Relaxed structures: amorphous SiO2/HfO2 with an oxide layer of 75% Zr and 25% Cs

Each slab has the added oxide between SiO2 below and HfO2 above. Learned potentials melted, quenched and relaxed it. DFT then relaxed only its middle, for up to 12 steps.

A slab (Cs2Hf24O109Si24Zr6), relaxed in r2SCAN:
165
Lattice="10.5 0 0 0 10.5 0 0 0 29" pbc="T T F"
O 7.251 0.693 5.036
O 4.544 0.043 5.119
O 0.292 7.362 5.067
O 1.915 9.595 5.191
O 9.718 9.804 5.152
O 3.735 7.748 5.261
O 5.562 2.706 5.509
O 0.119 4.393 5.484
Si 0.486 8.895 5.636
Si 3.477 9.357 5.642
Si 5.759 1.071 5.673
Si 8.717 0.44 5.768
O 9.642 1.796 5.766
O 4.323 5.068 5.766
Si 0.344 5.976 5.963
Si 3.5 6.407 6.223
Si 5.507 4.121 6.381
O 1.92 6.02 6.441
Si 10.071 3.192 6.478
O 6.832 5.11 6.513
O 9.479 6.137 6.893
O 8.721 3.647 7.243
O 8.28 10.356 7.239
O 5.866 0.78 7.269
O 0.529 8.757 7.27
O 3.595 9.379 7.27
Si 8.234 5.179 7.38
O 4.152 6.838 7.65
O 0.654 3.058 7.695
O 6.113 8.684 7.655
O 5.189 3.599 7.889
Si 6.819 10.139 7.922
Si 4.563 8.34 8.074
O 0.574 0.648 8.266
Si 0.458 9.596 8.642
O 8.046 5.862 8.842
Si 0.885 2.06 8.941
O 2.401 1.958 9.442
O 1.793 9.042 9.421
Si 5.378 3.82 9.461
O 6.657 10.472 9.542
O 4.363 8.437 9.639
O 9.748 9.191 9.696
O 6.297 2.546 9.806
O 6.083 5.09 10.12
O 10.495 2.329 10.245
O 3.942 3.799 10.213
Si 2.875 8.141 10.204
O 8.56 3.929 10.349
Si 7.683 5.275 10.316
O 2.489 6.56 10.286
Si 6.013 1.135 10.492
Si 3.28 2.372 10.723
O 4.405 1.176 10.855
Si 9.783 3.396 11.244
Si 9.581 9.314 11.337
O 9.022 0.296 11.572
O 0.339 4.516 11.705
Zr 2.28 5.197 11.73
O 3.076 8.742 11.695
O 7.928 5.929 11.763
O 6.683 1.217 11.972
O 2.559 2.909 12.04
O 0.578 9.377 11.965
O 8.714 8.327 12.262
O 9.062 2.618 12.512
Si 8.196 1.226 12.57
Si 1.789 8.558 12.615
O 3.893 5.586 12.803
O 1.464 6.941 12.792
Zr 8.055 6.833 13.497
O 6.087 6.809 13.828
O 8.051 0.711 14.085
Cs 4.558 1.521 14.15
Si 4.728 5.979 14.127
O 2.097 9.037 14.106
Cs 0.779 1.155 14.205
O 8.274 5.287 14.921
Zr 1.55 7.222 14.937
O 4.919 4.583 15.006
O 10.086 7.609 15
O 1.613 5.136 15.163
O 3.725 6.731 15.224
Hf 7.614 0.414 16.021
O 7.836 7.51 16.162
O 9.838 2.651 16.313
O 6.562 2.05 16.403
Zr 3.573 4.863 16.438
Si 8.18 5.925 16.392
O 6.357 9.522 16.476
O 2.311 3.161 16.632
Zr 0.461 4.285 16.558
O 9.502 10.235 16.59
O 1.521 8.105 16.742
Hf 9.831 8.318 16.994
O 9.661 5.838 17.113
O 7.135 5.675 17.654
Hf 6.258 7.951 17.704
O 1.761 5.607 17.821
O 4.479 3.651 17.93
O 4.333 6.244 17.933
O 4.277 8.758 17.924
O 7.845 0.794 18.142
O 1.139 0.923 18.133
Hf 9.717 1.811 18.092
O 4.407 1.11 18.217
Hf 2.676 7.591 18.337
Zr 6.235 2.282 18.363
Hf 2.747 2.289 18.457
O 8.231 8.461 18.453
O 0.479 3.403 18.604
O 8.305 3.226 18.728
O 0.374 8.496 18.841
Hf 4.527 4.971 19.61
Hf 7.813 4.99 19.578
O 6.107 8.912 19.562
Hf 4.424 10.081 19.559
Hf 1.086 4.996 19.675
Hf 7.81 10.007 19.691
Hf 1.057 10.122 19.693
O 6.13 3.732 19.835
O 2.777 3.737 19.852
O 2.731 8.955 19.851
O 9.689 0.62 20.027
O 6.219 0.889 20.101
O 9.694 5.757 20.08
O 6.189 6.21 20.113
O 2.702 6.296 20.108
O 2.717 0.957 20.155
O 0.955 4.965 21.774
O 4.455 4.962 21.773
O 7.952 4.965 21.776
O 0.956 10.215 21.772
O 4.453 10.211 21.773
O 7.952 10.214 21.77
O 0.955 2.241 21.967
O 4.454 2.238 21.968
O 7.953 2.241 21.967
O 0.953 7.49 21.966
O 4.454 7.487 21.967
O 7.953 7.489 21.967
Hf 2.703 1.124 22.259
Hf 6.203 1.124 22.258
Hf 9.704 1.127 22.254
Hf 2.702 6.373 22.256
Hf 6.203 6.373 22.258
Hf 9.703 6.375 22.259
Hf 0.955 3.71 23.358
Hf 4.455 3.709 23.356
Hf 7.954 3.709 23.358
Hf 0.955 8.96 23.354
Hf 4.454 8.957 23.357
Hf 7.954 8.96 23.354
O 2.704 5.001 23.729
O 6.201 5 23.73
O 9.703 5.003 23.731
O 2.703 10.251 23.73
O 6.204 10.251 23.729
O 9.703 10.253 23.724
O 2.704 2.56 23.785
O 6.204 2.56 23.784
O 9.704 2.562 23.782
O 2.703 7.809 23.781
O 6.204 7.81 23.783
O 9.704 7.813 23.782

A slab (Cs2Hf24O109Si24Zr6), relaxed in r2SCAN:
165
Lattice="10.5 0 0 0 10.5 0 0 0 30" pbc="T T F"
O 6.674 5.241 5.492
O 9.338 4.465 5.632
O 5.724 2.921 5.736
O 8.583 6.984 5.721
O 5.652 0.36 5.865
O 3.814 4.537 5.947
O 0.932 2.723 6.008
O 0.122 8.522 5.963
O 7.84 9.416 5.96
Si 8.158 5.497 6.121
O 5.369 8.294 6.112
O 1.144 0.239 6.206
Si 5.435 4.437 6.19
O 3.397 1.702 6.299
O 3.029 6.829 6.328
Si 9.041 8.372 6.377
Si 5.002 1.686 6.482
Si 6.322 9.556 6.526
Si 0.051 3.935 6.586
Si 1.845 1.586 6.709
O 1.177 5.092 6.808
Si 1.333 9.261 6.81
Si 2.759 5.348 6.909
Si 4.019 7.942 6.944
O 2.973 9.179 6.853
O 8.157 5.403 7.749
O 5.596 4.886 7.753
O 5.412 1.902 8.027
O 9.838 3.473 7.981
O 8.956 8.503 7.999
O 6.14 9.698 8.143
O 1.737 1.59 8.328
O 4.577 7.365 8.38
O 0.969 8.95 8.367
O 3.217 5.222 8.492
Si 8.679 4.283 8.799
Si 4.744 5.787 8.806
Si 9.995 9.21 9.012
O 9.903 0.354 9.061
Si 6.262 2.288 9.331
O 7.448 3.324 9.257
Si 0.81 1.056 9.553
Si 6.298 9.999 9.739
O 6.981 0.954 9.873
O 9.493 4.676 10.104
O 5.19 2.946 10.317
O 5.064 5.73 10.352
O 7.198 8.877 10.385
O 1.693 10.45 10.431
O 9.746 8.756 10.547
O 0.455 2.242 10.603
O 5.061 10.105 10.808
O 8.263 6.689 10.891
O 2.91 2.313 11.347
Si 9.404 5.673 11.329
Si 8.357 8.247 11.271
O 0.394 6.316 11.513
Si 4.384 2.821 11.68
Si 1.401 2.312 11.921
Si 4.492 5.836 11.87
O 3.012 6.531 11.964
Si 1.902 10.113 12.012
Si 4.922 0.018 12.402
O 4.401 4.279 12.408
Si 1.537 7.024 12.419
O 1.347 8.634 12.397
O 5.085 1.659 12.584
O 3.377 10.118 12.649
O 1.151 0.892 12.741
O 8.967 5.002 12.734
O 5.586 6.668 12.672
O 1.282 3.639 12.782
O 8.19 8.377 12.864
O 5.846 9.88 13.565
Hf 10.471 4.541 13.892
O 1.151 6.494 13.928
Zr 6.494 7.756 14.055
Cs 6.715 3.462 14.427
O 9.815 2.9 14.619
O 4.664 8.12 14.901
Cs 9.77 10.226 14.932
O 6.367 6.254 15.403
O 0.02 5.057 15.883
Hf 1.284 6.658 15.995
Zr 5.347 9.913 16.012
O 6.997 8.879 16.118
O 2.986 5.784 16.182
O 5.763 1.36 16.27
O 1.503 8.559 16.43
Zr 4.737 6.839 16.479
Zr 10.125 3.002 16.617
O 1.119 1.638 16.727
O 8.514 1.905 16.709
O 4.175 8.705 17.186
Hf 6.96 1.559 17.866
O 0.988 6.702 18.124
O 5.925 10.209 18.113
O 6.354 3.558 18.217
O 8.993 3.96 18.216
O 6.122 6.84 18.159
O 0.953 3.637 18.313
Hf 2.362 8.61 18.258
O 3.067 0.042 18.448
Zr 2.198 1.876 18.381
O 3.526 3.5 18.37
O 8.669 6.998 18.357
O 8.469 10.393 18.382
O 3.511 6.79 18.459
Hf 7.367 8.682 18.533
Hf 7.46 5.235 18.717
Zr 2.23 5.159 18.838
O 0.622 8.933 19.441
O 0.652 1.544 19.654
O 5.935 1.593 19.777
Hf 4.939 3.385 19.849
Hf 10.109 7.053 19.774
Hf 4.672 10.442 19.829
Hf 9.792 0.036 19.888
Hf 10.037 3.502 19.888
Hf 4.883 6.962 19.945
O 6.016 5.208 20.149
O 6.02 8.674 20.051
O 0.728 5.291 20.217
O 3.487 1.746 20.328
O 8.758 1.833 20.338
O 8.693 5.24 20.35
O 3.456 8.661 20.271
O 8.7 8.68 20.313
O 3.509 5.18 20.395
O 4.62 3.47 21.98
O 9.871 3.484 21.987
O 4.627 6.965 21.988
O 9.879 6.989 21.997
O 4.626 10.467 21.985
O 9.877 10.475 21.99
O 2.091 3.473 22.173
O 7.343 3.479 22.18
O 2.097 6.976 22.185
O 7.349 6.978 22.192
O 2.096 10.473 22.182
O 7.346 10.474 22.186
Hf 3.207 1.724 22.462
Hf 8.456 1.728 22.467
Hf 3.211 5.222 22.463
Hf 8.461 5.228 22.476
Hf 3.212 8.724 22.469
Hf 8.465 8.728 22.481
Hf 0.623 3.477 23.57
Hf 5.869 3.472 23.568
Hf 0.629 6.978 23.58
Hf 5.874 6.971 23.577
Hf 0.623 10.477 23.575
Hf 5.872 10.471 23.573
O 4.571 1.723 23.939
O 9.822 1.736 23.941
O 4.576 5.216 23.942
O 4.577 8.72 23.946
O 1.766 1.727 23.992
O 7.014 1.725 23.992
O 1.773 5.223 23.991
O 7.019 5.221 24.001
O 9.83 5.232 23.95
O 1.772 8.728 23.997
O 7.018 8.725 24.003
O 9.828 8.736 23.961

A slab (Cs2Hf24O109Si24Zr6), relaxed in r2SCAN:
165
Lattice="10.5 0 0 0 10.5 0 0 0 30" pbc="T T F"
O 9.456 5.36 5.465
O 6.75 5.894 5.486
O 4.896 7.964 5.461
O 4.37 0.25 5.761
O 1.628 4.806 5.847
O 0.571 7.324 5.761
O 4.18 5.397 5.919
O 2.514 9.02 5.862
Si 5.356 6.507 6.08
O 6.089 2.103 6.228
O 3.513 2.834 6.206
Si 0.357 5.767 6.2
Si 4.083 9.208 6.185
O 0.042 10.028 6.215
Si 8.049 5.33 6.292
Si 1.043 8.726 6.422
Si 3.06 4.377 6.52
Si 4.574 1.642 6.579
O 7.927 3.803 6.8
O 8.487 1.21 6.997
Si 7.349 2.369 7.208
Si 9.803 0.37 7.419
O 8.207 6.273 7.612
O 5.62 6.753 7.662
O 0.142 5.611 7.821
O 4.476 9.098 7.766
O 1.114 8.47 8.014
O 0.369 1.413 8.124
O 2.906 4.525 8.143
O 4.504 1.344 8.184
O 9.441 9.755 8.548
Si 4.758 7.742 8.6
O 6.78 2.412 8.744
Si 9.351 6.058 8.726
O 3.315 7.041 8.766
Si 0.017 8.71 9.172
Si 2.973 5.6 9.344
Si 5.431 1.782 9.451
O 9.642 7.421 9.531
Si 0.334 1.772 9.707
O 8.889 5.078 9.932
O 0.21 3.35 9.962
O 5.494 7.896 10.018
O 1.674 5.884 10.248
O 9.443 1.136 10.307
O 4.215 5.197 10.313
O 5.872 0.572 10.443
O 4.603 2.693 10.495
O 0.864 9.152 10.451
O 1.524 1.227 10.683
Si 9.738 4.177 10.968
Si 3.971 3.921 11.317
O 3.407 8.539 11.394
Si 4.968 8.084 11.54
O 2.387 3.968 11.607
Si 1.798 8.583 11.654
Si 9.008 1.564 11.799
O 8.731 3.164 11.781
Si 1.61 5.562 11.886
Si 6.194 0.267 12.006
O 0.077 4.945 12.131
O 1.128 7.253 12.208
O 6.022 9.163 12.15
O 7.75 0.705 12.299
Si 1.376 0.955 12.288
O 5.086 6.824 12.535
O 10.318 1.265 12.742
O 4.754 4.259 12.722
O 1.676 9.863 12.684
O 5.336 0.927 13.206
O 2.454 1.653 13.223
O 2.664 5.783 13.2
Si 4.267 5.686 13.364
Cs 9.042 8.361 13.479
Zr 3.446 0.164 14.311
O 4.322 8.866 14.488
O 4.58 5.868 14.953
Cs 0.911 3.527 15.07
O 7.625 10.488 15.144
Zr 6.257 1.472 15.189
O 6.287 3.464 15.341
O 1.867 10.412 15.481
O 4.43 1.057 15.734
Zr 4.955 7.801 16.002
Zr 5.166 4.464 16.529
O 9.727 8.989 16.49
O 3.361 3.534 16.882
O 6.156 6.226 16.956
Zr 0.802 10.059 17.023
Zr 8.085 10.123 17.029
O 6.835 1.402 17.147
O 9.949 1.045 17.218
O 3.402 7.795 17.151
O 6.364 8.763 17.171
Hf 3.103 2.444 18.507
O 5.392 3.75 18.482
O 1.704 0.749 18.623
O 1.175 3.275 18.684
Hf 6.727 7.223 18.698
O 1.129 8.683 18.676
O 8.375 3.229 18.806
O 1.227 6.102 18.841
O 8.45 6.053 18.797
O 8.404 8.552 18.755
O 4.722 1.146 18.935
O 8.257 0.638 19.035
Hf 2.903 7.29 19.02
Hf 6.634 2.113 19.082
Hf 10.046 2.104 19.057
O 4.76 6.437 19.055
Hf 10.05 7.377 19.261
O 3.225 3.655 20.118
O 6.274 8.869 20.065
O 3.223 8.896 20.155
Hf 1.331 4.658 20.306
Hf 8.333 4.673 20.345
Hf 4.946 4.845 20.328
Hf 1.389 10.086 20.34
Hf 8.136 9.772 20.426
Hf 4.744 10.252 20.394
O 6.584 3.57 20.647
O 10.089 3.606 20.608
O 10.289 0.913 20.7
O 6.68 6.136 20.711
O 10.044 8.843 20.658
O 6.552 0.83 20.839
O 2.981 6.079 20.816
O 10.078 6.117 20.837
O 3.002 0.821 20.904
O 1.329 4.956 22.469
O 4.836 4.956 22.471
O 8.329 4.953 22.472
O 1.329 10.205 22.468
O 4.839 10.205 22.47
O 8.33 10.204 22.473
O 1.328 2.229 22.661
O 4.831 2.231 22.663
O 8.328 2.228 22.669
O 1.331 7.48 22.661
O 4.833 7.48 22.664
O 8.331 7.479 22.666
Hf 3.081 1.116 22.952
Hf 6.58 1.113 22.958
Hf 10.078 1.114 22.955
Hf 3.081 6.366 22.952
Hf 6.582 6.364 22.956
Hf 10.08 6.365 22.954
Hf 1.33 3.7 24.05
Hf 4.831 3.7 24.053
Hf 8.329 3.699 24.056
Hf 8.332 8.949 24.055
Hf 1.332 8.95 24.051
Hf 4.834 8.95 24.053
O 3.079 4.992 24.422
O 6.58 4.99 24.43
O 10.079 4.992 24.427
O 3.082 10.242 24.421
O 6.581 10.24 24.431
O 10.081 10.242 24.428
O 6.577 2.549 24.483
O 3.078 2.552 24.476
O 10.081 2.551 24.48
O 3.081 7.802 24.478
O 6.582 7.799 24.482
O 10.084 7.801 24.478

A slab (Cs2Hf24O109Si24Zr6), relaxed in r2SCAN:
165
Lattice="10.5 0 0 0 10.5 0 0 0 30" pbc="T T F"
O 3.771 7.743 5.452
O 9.585 5.311 5.555
O 9.933 0.17 5.73
O 9.465 2.635 5.678
O 1.26 6.575 5.729
O 5.697 9.625 5.732
O 1.648 9.165 5.83
O 7.476 1.032 6.093
Si 2.315 7.725 6.148
O 9.752 8.157 6.108
O 6.062 6.858 6.223
Si 5.131 8.196 6.239
Si 10.224 6.617 6.293
Si 9.016 1.282 6.446
O 4.958 1.707 6.429
Si 0.182 9.459 6.446
Si 9.757 3.975 6.483
Si 6.038 0.501 6.555
O 5.662 4.224 6.797
O 0.708 3.971 7.201
Si 4.71 3.021 7.367
O 3.136 3.356 7.395
Si 5.891 5.716 7.397
O 8.655 4.036 7.672
O 2.402 7.455 7.758
O 4.741 8.423 7.81
O 9.818 6.382 7.865
O 0.458 9.829 8.022
O 6.136 0.165 8.115
O 9.345 1.273 8.067
Si 1.774 3.389 8.266
O 4.539 5.926 8.289
O 7.151 5.95 8.386
Si 8.667 5.42 8.506
Si 3.788 7.325 8.565
O 1.317 1.88 8.697
Si 0.189 0.711 8.855
O 5.104 2.772 8.911
Si 5.511 1.118 9.357
O 1.456 4.336 9.604
O 4.286 0.174 9.931
O 9.293 5.259 9.967
O 3.851 7.863 10.079
O 0.1 0.217 10.392
O 6.613 1.357 10.516
Si 0.061 4.339 10.454
O 9.947 2.804 10.578
Si 3.842 9.351 10.824
O 2.276 9.45 11.194
Si 0.979 10.275 11.686
Cs 5.941 6.18 11.761
Si 6.522 2.249 11.899
O 5.125 3.051 11.866
O 7.765 3.319 11.944
Si 9.378 3.207 12.082
O 10.358 4.581 12.087
O 4.85 9.222 12.078
O 1.582 1.069 12.462
O 0.053 9.381 12.68
O 3.479 4.922 12.793
O 6.575 1.24 13.157
Si 4.294 3.661 13.162
O 7.94 9.017 13.179
O 9.735 2.371 13.36
Zr 6.164 9.849 13.491
O 3.475 2.367 13.808
Si 2.339 1.23 13.908
Si 9.402 9.275 13.86
O 5.592 4.06 14.113
Cs 1.607 6 14.533
O 2.853 10.326 14.505
O 9.343 0.211 14.653
Si 10.055 1.659 14.787
O 1.171 1.653 14.993
O 9.74 8.172 14.984
O 5.705 9.388 15.305
Si 5.514 4.746 15.595
O 5.427 6.358 15.574
O 9.477 2.567 15.972
O 4.09 4.182 16.183
O 6.726 4.184 16.54
Zr 2.327 9.886 16.461
O 3.373 8.303 16.644
Zr 5.449 8.003 16.727
Zr 9.368 8.137 17.04
O 0.289 9.955 16.965
O 10.066 6.283 17.106
O 7.4 7.833 17.126
O 3.367 0.93 17.258
Hf 8.079 2.867 17.304
O 6.918 1.32 17.397
Zr 4.003 2.845 17.613
O 2.588 3.741 18.628
O 8.513 4.316 18.753
O 5.184 6.847 18.848
O 2.065 9.475 18.776
O 5.271 9.619 18.849
O 8.654 9.726 18.821
Hf 0.129 0.016 18.94
O 9 1.758 18.913
O 5.193 4.254 18.901
O 10.488 8.145 18.895
Zr 10.311 5.893 19.043
O 5.025 1.721 19.1
O 1.831 6.432 19.105
Hf 6.959 0.344 19.178
O 1.646 1.379 19.238
Hf 3.496 0.268 19.442
Hf 6.88 5.567 19.416
O 8.493 6.832 19.359
Hf 3.557 5.534 19.465
O 0.14 4.171 20.22
Hf 1.688 8.136 20.428
Hf 8.89 2.992 20.519
Hf 5.273 8.246 20.547
Hf 1.722 2.892 20.552
Hf 8.953 8.432 20.558
Hf 5.239 3.008 20.654
O 7.034 9.29 20.711
O 6.993 4.131 20.769
O 3.512 9.334 20.831
O 0.147 9.604 20.8
O 7.015 1.59 20.852
O 3.504 4.177 20.939
O 3.495 1.616 21.045
O 6.605 6.691 21.047
O 0.007 6.913 21.05
O 3.519 6.869 20.989
O 10.457 1.805 21.105
O 1.721 2.771 22.676
O 5.227 2.77 22.669
O 8.725 2.771 22.672
O 1.726 8.022 22.686
O 5.228 8.023 22.686
O 8.729 8.025 22.687
O 1.725 0.244 22.873
O 5.226 0.243 22.872
O 8.726 0.244 22.88
O 1.727 5.496 22.873
O 5.227 5.496 22.869
O 8.726 5.499 22.874
Hf 3.476 1.36 23.156
Hf 6.976 1.359 23.157
Hf 10.475 1.362 23.162
Hf 3.477 6.613 23.167
Hf 6.976 6.614 23.166
Hf 10.477 6.614 23.168
Hf 1.726 4.025 24.26
Hf 5.226 4.023 24.254
Hf 8.724 4.023 24.258
Hf 1.726 9.278 24.268
Hf 5.225 9.277 24.269
Hf 8.726 9.276 24.272
O 3.477 2.732 24.625
O 6.975 2.729 24.627
O 10.472 2.731 24.633
O 3.476 7.984 24.64
O 6.977 7.981 24.642
O 10.479 7.983 24.643
O 3.478 5.172 24.687
O 6.974 5.17 24.687
O 10.476 5.172 24.688
O 3.476 10.427 24.69
O 6.972 10.425 24.693
O 10.477 10.427 24.694

A slab (Cs2Hf24O109Si24Zr6), relaxed in r2SCAN:
165
Lattice="10.5 0 0 0 10.5 0 0 0 30" pbc="T T F"
O 0.125 0.099 5.433
O 0.422 7.996 5.491
O 2.744 9.601 5.64
O 8.546 9.056 5.737
O 8.246 1.367 5.857
Si 1.164 9.407 5.899
O 7.656 3.997 6.042
O 8.871 6.288 6
Si 9.131 0.048 6.14
Si 9.46 7.758 6.22
O 4.395 0.877 6.59
O 6.388 6.367 6.577
O 4.925 8.612 6.655
Si 7.792 2.586 6.847
Si 7.702 5.45 6.776
Si 3.871 9.848 6.825
O 3.899 6.18 7.297
Si 5.206 7.167 7.338
O 3.931 3.467 7.401
O 6.352 2.299 7.501
O 1.158 9.436 7.51
Si 4.771 2.083 7.633
O 9.299 10.493 7.769
O 9.624 7.905 7.856
O 8.867 2.793 8.058
Si 3.706 4.853 8.233
Si 10.282 9.322 8.317
O 7.91 5.144 8.382
O 3.472 9.816 8.413
O 2.251 5.004 8.932
O 5.641 7.363 8.903
O 4.45 1.598 9.146
Si 8.786 3.986 9.169
O 10.247 4.58 9.442
O 4.858 4.979 9.436
Si 3.857 0.172 9.722
O 10.463 9.649 9.837
Si 1.204 4.647 10.112
Si 5.389 6.38 10.164
O 2.449 0.179 10.498
O 8.158 3.441 10.559
O 1.571 3.2 10.757
O 4.984 10.169 10.764
O 6.766 6.26 11.019
Si 1.043 10.019 10.972
O 9.377 6.973 11.07
O 1.23 5.84 11.228
O 4.178 6.744 11.201
O 1.18 8.502 11.563
O 0.397 0.81 11.7
Si 0.369 7.108 11.758
Si 0.958 2.307 12.015
Cs 4.702 3.37 12.037
Si 8.081 6.487 11.958
Si 8.529 3.453 12.167
O 10.112 3.14 12.432
Si 5.002 9.751 12.357
O 8.344 5.021 12.619
Si 4.141 7.574 12.636
O 5.662 8.252 12.585
O 3.491 9.095 12.662
O 2.147 2.174 13.066
O 7.603 2.53 13.073
O 5.602 0.442 13.223
O 8.06 7.545 13.207
O 0.076 7.09 13.367
O 3.489 6.569 13.716
O 9.819 9.679 13.675
Si 9.411 8.128 13.915
Zr 6.694 1.419 14.687
O 2.555 4.254 14.687
Si 2.846 5.783 15.028
Zr 2.511 2.154 15.091
O 3.306 0.302 15.158
O 5.774 3.091 15.328
O 5.069 8.491 15.334
Cs 9.505 3.974 15.386
O 0.696 1.61 15.483
O 9.35 8.17 15.541
Zr 10.09 10.478 15.528
O 8.41 0.974 15.643
O 1.612 6.559 15.746
Si 4.45 9.92 15.89
O 5.731 0.372 16.087
O 4.055 5.777 16.171
O 3.307 2.771 16.923
Hf 5.022 4.007 16.909
Zr 0.206 7.401 16.91
Hf 5.154 7.375 16.992
O 0.757 9.458 16.951
O 6.409 5.721 17.157
O 9.447 5.944 17.258
O 3.812 9.215 17.252
O 6.17 3.406 18.421
O 6.544 7.979 18.448
O 1.214 1.007 18.541
Hf 2.24 9.751 18.525
Zr 7.962 6.061 18.603
O 1.404 7.534 18.646
O 1.284 4.312 18.727
O 4.051 7.144 18.669
O 9.185 7.968 18.697
O 9.021 0.708 18.832
O 3.873 4.348 18.805
O 6.5 0.622 18.864
O 3.641 0.76 18.886
O 8.745 4.081 18.915
Hf 2.547 2.54 18.975
Hf 7.694 2.307 19.249
Zr 7.77 9.527 19.224
Hf 2.514 5.879 19.277
O 6.338 5.851 20.115
O 1.061 9.529 20.223
Hf 5.061 0.59 20.294
Hf 10.483 0.804 20.263
Hf 5.257 4.127 20.32
Hf 10.346 4.236 20.26
Hf 5.197 7.649 20.299
Hf 10.457 7.737 20.331
O 1.073 2.537 20.503
O 9.062 6.066 20.583
O 3.83 9.308 20.598
O 6.371 2.424 20.74
O 3.801 2.509 20.689
O 1.064 5.977 20.672
O 6.362 9.343 20.652
O 9.08 2.42 20.793
O 3.828 5.936 20.84
O 9.084 9.439 20.807
O 4.949 0.691 22.409
O 10.201 0.692 22.42
O 4.949 4.198 22.414
O 10.2 4.194 22.421
O 4.948 7.69 22.411
O 10.202 7.689 22.42
O 2.422 0.691 22.607
O 7.674 0.692 22.61
O 2.42 4.194 22.601
O 7.675 4.193 22.611
O 2.419 7.688 22.607
O 7.673 7.692 22.613
Hf 3.538 2.443 22.888
Hf 8.791 2.442 22.901
Hf 3.54 5.942 22.893
Hf 8.791 5.944 22.904
Hf 3.537 9.44 22.89
Hf 8.789 9.442 22.903
Hf 0.956 0.69 24.001
Hf 6.199 0.691 23.995
Hf 0.957 4.191 24.002
Hf 6.203 4.192 23.998
Hf 0.954 7.689 24.005
Hf 6.199 7.691 23.999
O 2.104 2.444 24.418
O 4.906 2.443 24.363
O 7.348 2.442 24.422
O 10.161 2.442 24.375
O 2.103 5.937 24.425
O 7.347 5.94 24.426
O 10.158 5.947 24.381
O 4.905 5.95 24.372
O 2.104 9.438 24.424
O 4.906 9.443 24.363
O 7.348 9.442 24.426
O 10.162 9.443 24.374
